Relaxed crystal structures

RbHS (P21/m), relaxed in r2SCAN+rVV10:
{"group": "P2_1/m", "cell": {"a": 4.495, "b": 5.122, "c": 6.824, "beta": 102.19}, "sites": [["Rb", "2e", 0.2332, 0.25, 0.2623], ["H", "2e", 0.5282, 0.25, 0.8984], ["S", "2e", 0.2643, 0.25, 0.7614]]}

CsHS (I4/m), relaxed in r2SCAN+rVV10:
{"group": "I4/m", "cell": {"a": 8.163, "c": 9.073}, "sites": [["Cs", "4d", 0, 0.5, 0.25], ["Cs", "4e", 0, 0, 0.2685], ["S", "8h", 0.2482, 0.2414, 0], ["H", "8h", 0.0821, 0.2403, 0]]}

ThOS (P4/nmm), relaxed in r2SCAN+rVV10:
{"group": "P4/nmm", "origin": 2, "cell": {"a": 3.966, "c": 6.747}, "sites": [["O", "2a", 0.75, 0.25, 0], ["S", "2c", 0.25, 0.25, 0.6392], ["Th", "2c", 0.25, 0.25, 0.1998]]}

AcSBr (F-43m), relaxed in r2SCAN+rVV10:
{"group": "F-43m", "cell": {"a": 7.198}, "sites": [["Ac", "4a", 0, 0, 0], ["S", "4c", 0.25, 0.25, 0.25], ["Br", "4d", 0.75, 0.75, 0.75]]}

AcSBr (Pca21), relaxed in r2SCAN+rVV10:
{"group": "Pca2_1", "cell": {"a": 7.373, "b": 7.306, "c": 7.172}, "sites": [["Ac", "4a", 0.029, 0.3099, 0.25], ["Br", "4a", 0.3952, 0.0896, 0.1515], ["S", "4a", 0.2491, 0.5418, -0.0031]]}

SiOS (P212121), relaxed in r2SCAN+rVV10:
{"group": "P2_12_12_1", "cell": {"a": 4.757, "b": 5.706, "c": 7.661}, "sites": [["Si", "4a", -0.0049, 0.1964, 0.1159], ["O", "4a", 0.2427, 0.3485, 0.024], ["S", "4a", 0.8029, 0.3733, 0.3277]]}

AlSBr (I212121), relaxed in r2SCAN+rVV10:
{"group": "I2_12_12_1", "cell": {"a": 5.595, "b": 5.592, "c": 9.989}, "sites": [["Al", "4c", 0, 0.25, 0.1486], ["S", "4a", 0.2393, 0, 0.25], ["Br", "4b", 0.25, 0.4861, 0]]}

KHS (I4/m), relaxed in r2SCAN+rVV10:
{"group": "I4/m", "cell": {"a": 7.564, "c": 8.319}, "sites": [["K", "4d", 0, 0.5, 0.25], ["K", "4e", 0, 0, 0.2656], ["S", "8h", 0.2625, 0.2432, 0], ["H", "8h", 0.0825, 0.2446, 0]]}
